Relaxed structures from a DFT study of the reaction SiH2Cl* → SiH2* + Cl* (decomposition of an adsorbed fragment; the group's Cl moves to a surface Si atom that is three or more bonds from its site, and its Si atom bonds to a surface Si atom that is two bonds from its site) at the two atoms of one dimer (Si-SiH2Cl and Si-Cl) on otherwise clean Si(001)-2×1, strained by +3.0% in its plane

They can include metastable forms and reference structures, such as a clean host or a free molecule. Learned potentials proposed many of the starting structures, and made any amorphous part.

A slab (Cl2H34Si113), relaxed in r2SCAN+rVV10 with the first 64 atoms held:
149
Lattice="15.836 0 0 0 15.836 0 0 0 25" pbc="T T F"
H 1.98 0.826 6
H 5.939 0.826 6
H 9.898 0.826 6
H 13.857 0.826 6
H 1.98 3.134 6
H 5.939 3.134 6
H 9.898 3.134 6
H 13.857 3.134 6
H 1.98 4.785 6
H 5.939 4.785 6
H 9.898 4.785 6
H 13.857 4.785 6
H 1.98 7.093 6
H 5.939 7.093 6
H 9.898 7.093 6
H 13.857 7.093 6
H 1.98 8.743 6
H 5.939 8.743 6
H 9.898 8.743 6
H 13.857 8.743 6
H 1.98 11.052 6
H 5.939 11.052 6
H 9.898 11.052 6
H 13.857 11.052 6
H 1.98 12.703 6
H 5.939 12.703 6
H 9.898 12.703 6
H 13.857 12.703 6
H 1.98 15.011 6
H 5.939 15.011 6
H 9.898 15.011 6
H 13.857 15.011 6
Si 1.98 1.98 6.942
Si 5.939 1.98 6.942
Si 9.898 1.98 6.942
Si 13.857 1.98 6.942
Si 1.98 5.939 6.942
Si 5.939 5.939 6.942
Si 9.898 5.939 6.942
Si 13.857 5.939 6.942
Si 1.98 9.898 6.942
Si 5.939 9.898 6.942
Si 9.898 9.898 6.942
Si 13.857 9.898 6.942
Si 1.98 13.857 6.942
Si 5.939 13.857 6.942
Si 9.898 13.857 6.942
Si 13.857 13.857 6.942
Si 0 1.98 8.273
Si 3.959 1.98 8.273
Si 7.918 1.98 8.273
Si 11.877 1.98 8.273
Si 0 5.939 8.273
Si 3.959 5.939 8.273
Si 7.918 5.939 8.273
Si 11.877 5.939 8.273
Si 0 9.898 8.273
Si 3.959 9.898 8.273
Si 7.918 9.898 8.273
Si 11.877 9.898 8.273
Si 0 13.857 8.273
Si 3.959 13.857 8.273
Si 7.918 13.857 8.273
Si 11.877 13.857 8.273
Si 4.011 3.966 9.607
Si 7.896 3.964 9.612
Si 11.89 3.969 9.622
Si 15.809 3.961 9.609
Si 3.979 7.909 9.586
Si 7.877 7.914 9.586
Si 11.922 7.905 9.576
Si 15.801 7.916 9.587
Si 3.989 11.881 9.592
Si 7.896 11.881 9.589
Si 11.941 11.889 9.58
Si 15.826 11.878 9.602
Si 3.986 15.834 9.611
Si 7.879 15.832 9.615
Si 11.874 15.827 9.623
Si 15.787 15.834 9.6
Si 1.959 0.001 10.831
Si 1.998 3.97 10.836
Si 1.968 7.913 10.818
Si 9.909 7.891 10.778
Si 9.932 11.9 10.784
Si 9.883 3.997 10.893
Si 1.996 11.861 10.853
Si 9.863 15.809 10.898
Si 5.961 3.969 11.048
Si 13.852 3.962 11.034
Si 5.918 7.896 10.997
Si 13.858 7.913 11.002
Si 5.937 11.894 10.994
Si 13.881 11.884 11.016
Si 13.833 15.833 11.03
Si 5.934 15.832 11.052
Si 9.985 9.894 11.944
Si 1.979 1.982 12.112
Si 1.995 5.952 12.111
Si 1.996 9.872 12.125
Si 1.96 13.855 12.119
Si 9.863 1.989 12.154
Si 9.851 5.998 12.177
Si 9.852 13.8 12.183
Si 5.929 9.896 12.306
Si 5.93 1.985 12.431
Si 13.857 1.978 12.414
Si 5.929 5.955 12.441
Si 13.835 5.952 12.405
Si 13.879 9.89 12.367
Si 5.96 13.838 12.435
Si 13.864 13.853 12.417
Si 8.099 9.895 13.278
Si 11.774 9.894 13.507
Si 0.123 1.898 13.62
Si 11.754 2.01 13.622
Si 3.827 2.097 13.633
Si 3.816 5.885 13.615
Si 0.099 5.989 13.6
Si 11.735 5.995 13.627
Si 0.115 9.86 13.599
Si 3.875 9.866 13.587
Si 3.848 13.828 13.597
Si 11.766 13.775 13.631
Si 0.128 13.934 13.626
Si 8.019 1.933 13.655
Si 7.999 6.069 13.722
Si 8.025 13.776 13.738
Si 2.935 0.036 14.337
Si 1.036 3.958 14.325
Si 10.85 15.803 14.375
Si 8.712 3.992 14.612
Si 11.005 3.998 14.646
Si 3.117 11.845 14.628
Si 0.818 11.881 14.567
Si 0.817 7.92 14.748
Si 11.083 7.999 14.74
Si 11.056 11.789 14.693
Si 3.234 7.889 14.75
Si 8.671 8.161 14.78
Si 8.665 11.648 14.77
Si 8.629 15.798 14.848
Si 0.712 0.005 14.939
Si 3.252 3.991 14.968
H 6.501 9.91 16.257
Si 7.992 9.907 16.304
Cl 3.961 7.893 16.7
Cl 11.813 8.082 16.691
H 8.427 9.909 17.73

A slab (Cl2H34Si113), relaxed in r2SCAN+rVV10 with the first 64 atoms held:
149
Lattice="15.836 0 0 0 15.836 0 0 0 25" pbc="T T F"
H 1.98 0.826 6
H 5.939 0.826 6
H 9.898 0.826 6
H 13.857 0.826 6
H 1.98 3.134 6
H 5.939 3.134 6
H 9.898 3.134 6
H 13.857 3.134 6
H 1.98 4.785 6
H 5.939 4.785 6
H 9.898 4.785 6
H 13.857 4.785 6
H 1.98 7.093 6
H 5.939 7.093 6
H 9.898 7.093 6
H 13.857 7.093 6
H 1.98 8.743 6
H 5.939 8.743 6
H 9.898 8.743 6
H 13.857 8.743 6
H 1.98 11.052 6
H 5.939 11.052 6
H 9.898 11.052 6
H 13.857 11.052 6
H 1.98 12.703 6
H 5.939 12.703 6
H 9.898 12.703 6
H 13.857 12.703 6
H 1.98 15.011 6
H 5.939 15.011 6
H 9.898 15.011 6
H 13.857 15.011 6
Si 1.98 1.98 6.942
Si 5.939 1.98 6.942
Si 9.898 1.98 6.942
Si 13.857 1.98 6.942
Si 1.98 5.939 6.942
Si 5.939 5.939 6.942
Si 9.898 5.939 6.942
Si 13.857 5.939 6.942
Si 1.98 9.898 6.942
Si 5.939 9.898 6.942
Si 9.898 9.898 6.942
Si 13.857 9.898 6.942
Si 1.98 13.857 6.942
Si 5.939 13.857 6.942
Si 9.898 13.857 6.942
Si 13.857 13.857 6.942
Si 0 1.98 8.273
Si 3.959 1.98 8.273
Si 7.918 1.98 8.273
Si 11.877 1.98 8.273
Si 0 5.939 8.273
Si 3.959 5.939 8.273
Si 7.918 5.939 8.273
Si 11.877 5.939 8.273
Si 0 9.898 8.273
Si 3.959 9.898 8.273
Si 7.918 9.898 8.273
Si 11.877 9.898 8.273
Si 0 13.857 8.273
Si 3.959 13.857 8.273
Si 7.918 13.857 8.273
Si 11.877 13.857 8.273
Si 3.985 0.008 9.611
Si 7.892 0.008 9.612
Si 11.889 0.009 9.624
Si 15.789 -0.001 9.603
Si 11.93 3.945 9.581
Si 3.991 3.955 9.585
Si 7.881 3.961 9.585
Si 15.819 3.953 9.598
Si 3.991 7.922 9.585
Si 7.881 7.916 9.585
Si 11.93 7.932 9.58
Si 15.819 7.924 9.598
Si 3.985 11.869 9.612
Si 7.892 11.869 9.613
Si 11.889 11.868 9.625
Si 15.789 11.878 9.603
Si 1.962 0.003 10.839
Si 9.911 3.945 10.776
Si 1.996 3.957 10.834
Si 1.996 7.919 10.834
Si 9.912 7.932 10.776
Si 1.961 11.874 10.839
Si 9.879 0.04 10.895
Si 9.879 11.837 10.896
Si 5.945 0.023 11.036
Si 13.873 3.945 11.01
Si 5.93 3.956 11
Si 5.929 7.921 11
Si 13.874 7.93 11.01
Si 5.945 11.854 11.037
Si 13.844 11.881 11.044
Si 13.844 15.832 11.045
Si 9.992 5.938 11.953
Si 1.976 1.981 12.126
Si 2.04 5.938 12.107
Si 1.976 9.895 12.127
Si 1.936 13.857 12.115
Si 9.871 2.046 12.171
Si 9.871 9.831 12.17
Si 9.905 13.856 12.15
Si 5.912 5.939 12.345
Si 5.942 2.013 12.433
Si 13.845 1.987 12.419
Si 13.878 5.938 12.351
Si 5.942 9.864 12.434
Si 13.846 9.89 12.417
Si 5.941 13.857 12.379
Si 13.858 13.857 12.446
Si 8.105 5.939 13.285
Si 11.784 5.938 13.518
Si 0.106 1.89 13.632
Si 11.739 2 13.63
Si 3.844 2.095 13.629
Si 0.121 5.937 13.568
Si 3.845 5.937 13.635
Si 3.844 9.782 13.629
Si 11.74 9.875 13.627
Si 0.105 9.986 13.631
Si 0.133 13.857 13.644
Si 3.85 13.857 13.579
Si 8.013 13.858 13.618
Si 8.005 2.149 13.731
Si 8.006 9.729 13.731
Si 11.748 13.858 13.652
Si 2.906 0.049 14.299
Si 8.93 0.072 14.348
Si 1.079 3.923 14.302
Si 1.076 7.952 14.301
Si 2.908 11.828 14.298
Si 8.927 11.807 14.349
Si 11.12 4.02 14.739
Si 11.123 7.856 14.738
Si 11.147 0.022 14.794
Si 8.713 4.221 14.785
Si 8.715 7.657 14.786
Si 11.144 11.855 14.785
Si 3.292 3.998 14.931
Si 3.289 7.877 14.926
Si 0.696 11.901 14.898
Si 0.694 15.813 14.903
H 6.547 5.94 16.311
Si 8.039 5.939 16.339
Cl 11.829 4.05 16.695
Cl 11.838 7.827 16.692
H 8.495 5.938 17.757

A slab (Cl2H34Si113), relaxed in r2SCAN+rVV10 with the first 64 atoms held:
149
Lattice="15.836 0 0 0 15.836 0 0 0 25" pbc="T T F"
H 1.98 0.826 6
H 5.939 0.826 6
H 9.898 0.826 6
H 13.857 0.826 6
H 1.98 3.134 6
H 5.939 3.134 6
H 9.898 3.134 6
H 13.857 3.134 6
H 1.98 4.785 6
H 5.939 4.785 6
H 9.898 4.785 6
H 13.857 4.785 6
H 1.98 7.093 6
H 5.939 7.093 6
H 9.898 7.093 6
H 13.857 7.093 6
H 1.98 8.743 6
H 5.939 8.743 6
H 9.898 8.743 6
H 13.857 8.743 6
H 1.98 11.052 6
H 5.939 11.052 6
H 9.898 11.052 6
H 13.857 11.052 6
H 1.98 12.703 6
H 5.939 12.703 6
H 9.898 12.703 6
H 13.857 12.703 6
H 1.98 15.011 6
H 5.939 15.011 6
H 9.898 15.011 6
H 13.857 15.011 6
Si 1.98 1.98 6.942
Si 5.939 1.98 6.942
Si 9.898 1.98 6.942
Si 13.857 1.98 6.942
Si 1.98 5.939 6.942
Si 5.939 5.939 6.942
Si 9.898 5.939 6.942
Si 13.857 5.939 6.942
Si 1.98 9.898 6.942
Si 5.939 9.898 6.942
Si 9.898 9.898 6.942
Si 13.857 9.898 6.942
Si 1.98 13.857 6.942
Si 5.939 13.857 6.942
Si 9.898 13.857 6.942
Si 13.857 13.857 6.942
Si 0 1.98 8.273
Si 3.959 1.98 8.273
Si 7.918 1.98 8.273
Si 11.877 1.98 8.273
Si 0 5.939 8.273
Si 3.959 5.939 8.273
Si 7.918 5.939 8.273
Si 11.877 5.939 8.273
Si 0 9.898 8.273
Si 3.959 9.898 8.273
Si 7.918 9.898 8.273
Si 11.877 9.898 8.273
Si 0 13.857 8.273
Si 3.959 13.857 8.273
Si 7.918 13.857 8.273
Si 11.877 13.857 8.273
Si 3.991 0.005 9.606
Si 7.889 0.013 9.624
Si 11.897 0.012 9.622
Si 15.816 0.001 9.599
Si 11.935 3.947 9.586
Si 3.977 3.954 9.586
Si 7.868 3.956 9.582
Si 15.826 3.958 9.596
Si 3.964 7.924 9.594
Si 7.866 7.918 9.585
Si 11.926 7.93 9.581
Si 15.804 7.921 9.58
Si 3.991 11.87 9.608
Si 7.886 11.87 9.613
Si 11.894 11.865 9.627
Si 15.807 11.872 9.609
Si 9.902 3.947 10.766
Si 1.989 3.989 10.85
Si 1.951 7.919 10.83
Si 9.903 7.946 10.773
Si 1.982 11.845 10.849
Si 9.894 0.048 10.906
Si 9.878 11.834 10.888
Si 1.983 15.834 10.851
Si 5.94 0.011 11.047
Si 5.918 3.951 10.996
Si 13.884 3.962 11.011
Si 5.911 7.93 11
Si 13.871 7.925 10.997
Si 5.947 11.855 11.042
Si 13.857 11.857 11.041
Si 13.866 15.832 11.017
Si 9.96 5.943 11.934
Si 2.016 1.994 12.111
Si 2.001 5.958 12.126
Si 1.981 9.877 12.126
Si 2.015 13.839 12.112
Si 9.902 13.846 12.148
Si 9.86 2.076 12.198
Si 9.866 9.84 12.187
Si 5.879 5.94 12.325
Si 5.902 2.007 12.43
Si 13.882 1.982 12.387
Si 13.953 5.95 12.363
Si 5.903 9.867 12.44
Si 13.898 9.866 12.425
Si 5.898 13.85 12.404
Si 13.859 13.855 12.401
Si 8.067 5.946 13.271
Si 11.822 5.968 13.447
Si 0.127 2.012 13.602
Si 3.817 2.013 13.643
Si 3.832 5.938 13.616
Si 11.778 9.819 13.608
Si 3.803 9.898 13.62
Si 0.118 13.818 13.598
Si 3.82 13.82 13.643
Si 7.996 13.862 13.592
Si 11.764 13.901 13.628
Si 11.807 1.913 13.654
Si 7.963 2.126 13.725
Si 0.161 6.108 13.657
Si 0.144 9.721 13.667
Si 7.979 9.737 13.719
Si 8.941 0.071 14.319
Si 10.985 3.983 14.316
Si 1.069 4.056 14.297
Si 1.066 11.776 14.294
Si 1.111 15.829 14.282
Si 8.851 11.817 14.382
Si 11.088 11.849 14.564
Si 11.091 7.821 14.731
Si 8.66 4.198 14.763
Si 8.687 7.659 14.771
Si 3.156 7.916 14.779
Si 3.314 15.834 14.813
Si 11.159 0.001 14.901
Si 3.288 3.988 14.87
Si 3.279 11.85 14.882
Si 0.725 7.912 15.118
Si 8.079 5.934 16.336
H 6.591 5.88 16.367
Cl 11.812 7.704 16.679
Cl 4.092 7.93 16.655
H 8.611 5.912 17.726

A slab (Cl2H34Si113), relaxed in r2SCAN+rVV10 with the first 64 atoms held:
149
Lattice="15.836 0 0 0 15.836 0 0 0 25" pbc="T T F"
H 1.98 0.826 6
H 5.939 0.826 6
H 9.898 0.826 6
H 13.857 0.826 6
H 1.98 3.134 6
H 5.939 3.134 6
H 9.898 3.134 6
H 13.857 3.134 6
H 1.98 4.785 6
H 5.939 4.785 6
H 9.898 4.785 6
H 13.857 4.785 6
H 1.98 7.093 6
H 5.939 7.093 6
H 9.898 7.093 6
H 13.857 7.093 6
H 1.98 8.743 6
H 5.939 8.743 6
H 9.898 8.743 6
H 13.857 8.743 6
H 1.98 11.052 6
H 5.939 11.052 6
H 9.898 11.052 6
H 13.857 11.052 6
H 1.98 12.703 6
H 5.939 12.703 6
H 9.898 12.703 6
H 13.857 12.703 6
H 1.98 15.011 6
H 5.939 15.011 6
H 9.898 15.011 6
H 13.857 15.011 6
Si 1.98 1.98 6.942
Si 5.939 1.98 6.942
Si 9.898 1.98 6.942
Si 13.857 1.98 6.942
Si 1.98 5.939 6.942
Si 5.939 5.939 6.942
Si 9.898 5.939 6.942
Si 13.857 5.939 6.942
Si 1.98 9.898 6.942
Si 5.939 9.898 6.942
Si 9.898 9.898 6.942
Si 13.857 9.898 6.942
Si 1.98 13.857 6.942
Si 5.939 13.857 6.942
Si 9.898 13.857 6.942
Si 13.857 13.857 6.942
Si 0 1.98 8.273
Si 3.959 1.98 8.273
Si 7.918 1.98 8.273
Si 11.877 1.98 8.273
Si 0 5.939 8.273
Si 3.959 5.939 8.273
Si 7.918 5.939 8.273
Si 11.877 5.939 8.273
Si 0 9.898 8.273
Si 3.959 9.898 8.273
Si 7.918 9.898 8.273
Si 11.877 9.898 8.273
Si 0 13.857 8.273
Si 3.959 13.857 8.273
Si 7.918 13.857 8.273
Si 11.877 13.857 8.273
Si 3.987 0.007 9.608
Si 7.904 0.008 9.627
Si 11.872 0.007 9.644
Si 15.792 -0.001 9.599
Si 11.929 3.944 9.582
Si 3.993 3.955 9.583
Si 7.888 3.959 9.589
Si 15.821 3.952 9.596
Si 3.99 7.923 9.581
Si 7.878 7.921 9.581
Si 11.927 7.934 9.581
Si 15.827 7.924 9.59
Si 3.985 11.869 9.608
Si 7.892 11.868 9.61
Si 11.891 11.867 9.621
Si 15.792 11.879 9.599
Si 1.964 0.001 10.835
Si 1.998 3.956 10.833
Si 9.919 3.951 10.79
Si 1.999 7.921 10.833
Si 9.907 7.955 10.781
Si 1.964 11.875 10.836
Si 9.882 11.826 10.887
Si 5.944 0.017 11.032
Si 9.874 0.024 10.968
Si 13.874 3.939 11.004
Si 5.93 3.955 10.998
Si 5.924 7.928 10.993
Si 13.883 7.933 10.991
Si 5.94 11.854 11.031
Si 13.847 11.884 11.033
Si 13.848 15.829 11.034
Si 9.977 5.955 11.938
Si 1.979 1.979 12.121
Si 2.041 5.938 12.104
Si 1.98 9.897 12.125
Si 1.939 13.856 12.112
Si 9.862 2.078 12.22
Si 9.858 9.847 12.173
Si 9.894 13.798 12.178
Si 5.901 5.945 12.332
Si 13.899 5.941 12.323
Si 5.936 2.005 12.423
Si 13.865 1.979 12.41
Si 5.945 9.866 12.429
Si 13.865 9.891 12.393
Si 5.946 13.854 12.374
Si 13.873 13.855 12.431
Si 8.087 5.969 13.271
Si 11.809 5.977 13.472
Si 0.116 1.879 13.631
Si 3.844 2.088 13.626
Si 0.124 5.938 13.565
Si 3.843 5.94 13.633
Si 3.849 9.786 13.627
Si 11.766 9.862 13.589
Si 0.109 9.992 13.627
Si 8.006 13.804 13.619
Si 0.139 13.856 13.642
Si 3.856 13.854 13.575
Si 11.776 13.879 13.633
Si 11.783 1.938 13.656
Si 7.982 2.114 13.736
Si 8.014 9.78 13.711
Si 2.905 0.042 14.298
Si 8.905 0.029 14.271
Si 1.076 3.92 14.296
Si 1.074 7.956 14.297
Si 2.907 11.829 14.299
Si 10.999 4.002 14.362
Si 11.042 11.863 14.527
Si 11.102 7.861 14.719
Si 8.668 4.218 14.759
Si 8.693 7.692 14.76
Si 8.683 11.815 14.76
Si 3.288 3.996 14.921
Si 3.287 7.881 14.921
Si 0.693 11.902 14.905
Si 0.694 15.805 14.915
Si 11.118 15.83 14.862
H 6.572 5.933 16.315
Si 8.064 5.965 16.316
Cl 11.82 7.773 16.674
Cl 8.064 11.87 16.747
H 8.547 5.955 17.725

A slab (Cl2H34Si113), relaxed in r2SCAN+rVV10 with the first 64 atoms held:
149
Lattice="15.836 0 0 0 15.836 0 0 0 25" pbc="T T F"
H 1.98 0.826 6
H 5.939 0.826 6
H 9.898 0.826 6
H 13.857 0.826 6
H 1.98 3.134 6
H 5.939 3.134 6
H 9.898 3.134 6
H 13.857 3.134 6
H 1.98 4.785 6
H 5.939 4.785 6
H 9.898 4.785 6
H 13.857 4.785 6
H 1.98 7.093 6
H 5.939 7.093 6
H 9.898 7.093 6
H 13.857 7.093 6
H 1.98 8.743 6
H 5.939 8.743 6
H 9.898 8.743 6
H 13.857 8.743 6
H 1.98 11.052 6
H 5.939 11.052 6
H 9.898 11.052 6
H 13.857 11.052 6
H 1.98 12.703 6
H 5.939 12.703 6
H 9.898 12.703 6
H 13.857 12.703 6
H 1.98 15.011 6
H 5.939 15.011 6
H 9.898 15.011 6
H 13.857 15.011 6
Si 1.98 1.98 6.942
Si 5.939 1.98 6.942
Si 9.898 1.98 6.942
Si 13.857 1.98 6.942
Si 1.98 5.939 6.942
Si 5.939 5.939 6.942
Si 9.898 5.939 6.942
Si 13.857 5.939 6.942
Si 1.98 9.898 6.942
Si 5.939 9.898 6.942
Si 9.898 9.898 6.942
Si 13.857 9.898 6.942
Si 1.98 13.857 6.942
Si 5.939 13.857 6.942
Si 9.898 13.857 6.942
Si 13.857 13.857 6.942
Si 0 1.98 8.273
Si 3.959 1.98 8.273
Si 7.918 1.98 8.273
Si 11.877 1.98 8.273
Si 0 5.939 8.273
Si 3.959 5.939 8.273
Si 7.918 5.939 8.273
Si 11.877 5.939 8.273
Si 0 9.898 8.273
Si 3.959 9.898 8.273
Si 7.918 9.898 8.273
Si 11.877 9.898 8.273
Si 0 13.857 8.273
Si 3.959 13.857 8.273
Si 7.918 13.857 8.273
Si 11.877 13.857 8.273
Si 3.986 0.007 9.612
Si 7.889 0.006 9.617
Si 11.88 0.007 9.629
Si 15.789 0 9.603
Si 11.932 3.945 9.58
Si 3.995 3.954 9.586
Si 7.891 3.957 9.593
Si 15.822 3.953 9.597
Si 3.99 7.923 9.583
Si 7.882 7.922 9.59
Si 11.929 7.934 9.582
Si 15.821 7.923 9.597
Si 3.984 11.87 9.61
Si 7.883 11.869 9.607
Si 11.894 11.868 9.616
Si 15.793 11.878 9.598
Si 1.962 0.003 10.839
Si 9.923 3.933 10.792
Si 1.999 3.957 10.834
Si 1.997 7.92 10.835
Si 9.914 7.953 10.787
Si 1.962 11.875 10.837
Si 9.871 0.023 10.911
Si 9.879 11.843 10.868
Si 5.941 0.019 11.042
Si 13.875 3.946 11.007
Si 5.933 3.952 11.004
Si 5.925 7.926 10.999
Si 13.875 7.93 11.006
Si 5.938 11.859 11.037
Si 13.849 11.879 11.033
Si 13.84 15.833 11.041
Si 9.985 5.944 11.95
Si 1.978 1.982 12.126
Si 2.039 5.938 12.108
Si 1.976 9.897 12.126
Si 9.88 13.831 12.144
Si 1.936 13.857 12.113
Si 9.863 2.034 12.204
Si 9.859 9.861 12.172
Si 5.906 5.941 12.339
Si 13.876 5.938 12.348
Si 5.944 2.008 12.442
Si 13.857 1.988 12.418
Si 5.941 9.871 12.43
Si 13.851 9.893 12.408
Si 5.946 13.855 12.391
Si 13.87 13.851 12.43
Si 8.095 5.949 13.277
Si 11.779 5.942 13.507
Si 0.112 1.886 13.633
Si 3.843 2.092 13.632
Si 0.118 5.938 13.566
Si 3.844 5.94 13.635
Si 3.845 9.788 13.629
Si 11.747 9.87 13.616
Si 0.105 9.992 13.629
Si 8.023 13.829 13.626
Si 11.758 13.818 13.612
Si 0.136 13.857 13.644
Si 3.849 13.856 13.579
Si 11.765 2.035 13.651
Si 8.009 2.106 13.74
Si 8.011 9.796 13.709
Si 2.899 0.046 14.297
Si 1.072 3.924 14.303
Si 1.072 7.955 14.296
Si 2.899 11.831 14.301
Si 8.734 0.023 14.617
Si 11.009 0.007 14.576
Si 11.084 4.043 14.708
Si 11.095 7.857 14.722
Si 11.067 11.843 14.724
Si 8.69 4.215 14.782
Si 8.683 7.698 14.761
Si 8.66 11.831 14.795
Si 3.286 3.999 14.926
Si 3.284 7.882 14.92
Si 0.686 11.902 14.908
Si 0.689 15.81 14.915
H 6.512 5.965 16.254
Si 8.004 5.97 16.303
Cl 11.81 7.783 16.679
Cl 7.986 11.876 16.763
H 8.435 5.979 17.729

A slab (Cl2H34Si113), relaxed in r2SCAN+rVV10 with the first 64 atoms held:
149
Lattice="15.836 0 0 0 15.836 0 0 0 25" pbc="T T F"
H 1.98 0.826 6
H 5.939 0.826 6
H 9.898 0.826 6
H 13.857 0.826 6
H 1.98 3.134 6
H 5.939 3.134 6
H 9.898 3.134 6
H 13.857 3.134 6
H 1.98 4.785 6
H 5.939 4.785 6
H 9.898 4.785 6
H 13.857 4.785 6
H 1.98 7.093 6
H 5.939 7.093 6
H 9.898 7.093 6
H 13.857 7.093 6
H 1.98 8.743 6
H 5.939 8.743 6
H 9.898 8.743 6
H 13.857 8.743 6
H 1.98 11.052 6
H 5.939 11.052 6
H 9.898 11.052 6
H 13.857 11.052 6
H 1.98 12.703 6
H 5.939 12.703 6
H 9.898 12.703 6
H 13.857 12.703 6
H 1.98 15.011 6
H 5.939 15.011 6
H 9.898 15.011 6
H 13.857 15.011 6
Si 1.98 1.98 6.942
Si 5.939 1.98 6.942
Si 9.898 1.98 6.942
Si 13.857 1.98 6.942
Si 1.98 5.939 6.942
Si 5.939 5.939 6.942
Si 9.898 5.939 6.942
Si 13.857 5.939 6.942
Si 1.98 9.898 6.942
Si 5.939 9.898 6.942
Si 9.898 9.898 6.942
Si 13.857 9.898 6.942
Si 1.98 13.857 6.942
Si 5.939 13.857 6.942
Si 9.898 13.857 6.942
Si 13.857 13.857 6.942
Si 0 1.98 8.273
Si 3.959 1.98 8.273
Si 7.918 1.98 8.273
Si 11.877 1.98 8.273
Si 0 5.939 8.273
Si 3.959 5.939 8.273
Si 7.918 5.939 8.273
Si 11.877 5.939 8.273
Si 0 9.898 8.273
Si 3.959 9.898 8.273
Si 7.918 9.898 8.273
Si 11.877 9.898 8.273
Si 0 13.857 8.273
Si 3.959 13.857 8.273
Si 7.918 13.857 8.273
Si 11.877 13.857 8.273
Si 3.979 0.004 9.613
Si 7.867 0.007 9.616
Si 11.873 0.009 9.621
Si 15.775 0 9.596
Si 11.949 3.948 9.583
Si 4.007 3.951 9.582
Si 7.896 3.956 9.589
Si 15.829 3.956 9.598
Si 3.969 7.925 9.593
Si 7.868 7.919 9.592
Si 11.919 7.931 9.58
Si 15.79 7.922 9.589
Si 4.017 11.874 9.603
Si 7.901 11.872 9.613
Si 11.906 11.866 9.625
Si 15.812 11.876 9.607
Si 1.944 0 10.823
Si 9.935 3.94 10.78
Si 2.015 3.955 10.822
Si 1.951 7.918 10.823
Si 9.901 7.939 10.779
Si 2.007 11.878 10.824
Si 9.855 0.036 10.886
Si 9.895 11.843 10.887
Si 13.828 0 11.033
Si 5.943 3.94 11.002
Si 13.892 3.956 11.022
Si 5.906 7.931 11.01
Si 13.854 7.926 11.015
Si 5.965 11.87 11.049
Si 13.868 11.871 11.048
Si 5.922 0.013 11.06
Si 9.989 5.94 11.955
Si 1.973 1.979 12.108
Si 1.995 5.936 12.104
Si 1.973 9.897 12.107
Si 1.972 13.857 12.108
Si 9.875 13.858 12.143
Si 9.846 2.039 12.172
Si 9.87 9.842 12.174
Si 5.914 5.929 12.328
Si 13.866 1.982 12.415
Si 13.899 5.946 12.383
Si 5.93 9.881 12.444
Si 13.85 9.883 12.433
Si 5.927 13.856 12.432
Si 13.854 13.86 12.427
Si 5.939 2.005 12.457
Si 8.098 5.927 13.285
Si 11.783 5.947 13.518
Si 0.129 1.879 13.633
Si 3.82 2.086 13.629
Si 11.757 2.056 13.614
Si 3.85 5.835 13.618
Si 0.145 6.037 13.615
Si 0.127 9.791 13.629
Si 11.732 9.891 13.638
Si 3.819 9.999 13.626
Si 3.818 13.759 13.63
Si 11.744 13.781 13.634
Si 8.023 13.938 13.647
Si 0.126 13.958 13.631
Si 8.024 2.049 13.739
Si 8.003 9.747 13.729
Si 2.943 0.004 14.34
Si 1.012 3.958 14.337
Si 2.959 7.912 14.326
Si 1.001 11.876 14.338
Si 10.85 0.016 14.353
Si 8.889 11.847 14.375
Si 11.077 4.042 14.741
Si 11.113 7.864 14.739
Si 8.668 4.177 14.772
Si 8.704 7.659 14.779
Si 8.638 0.042 14.887
Si 11.111 11.842 14.851
Si 0.718 0 14.998
Si 3.238 3.965 14.989
Si 0.739 7.91 14.979
Si 3.225 11.878 14.988
H 6.54 5.938 16.307
Si 8.033 5.924 16.321
Cl 11.816 4.042 16.685
Cl 11.831 7.828 16.691
H 8.498 5.919 17.736
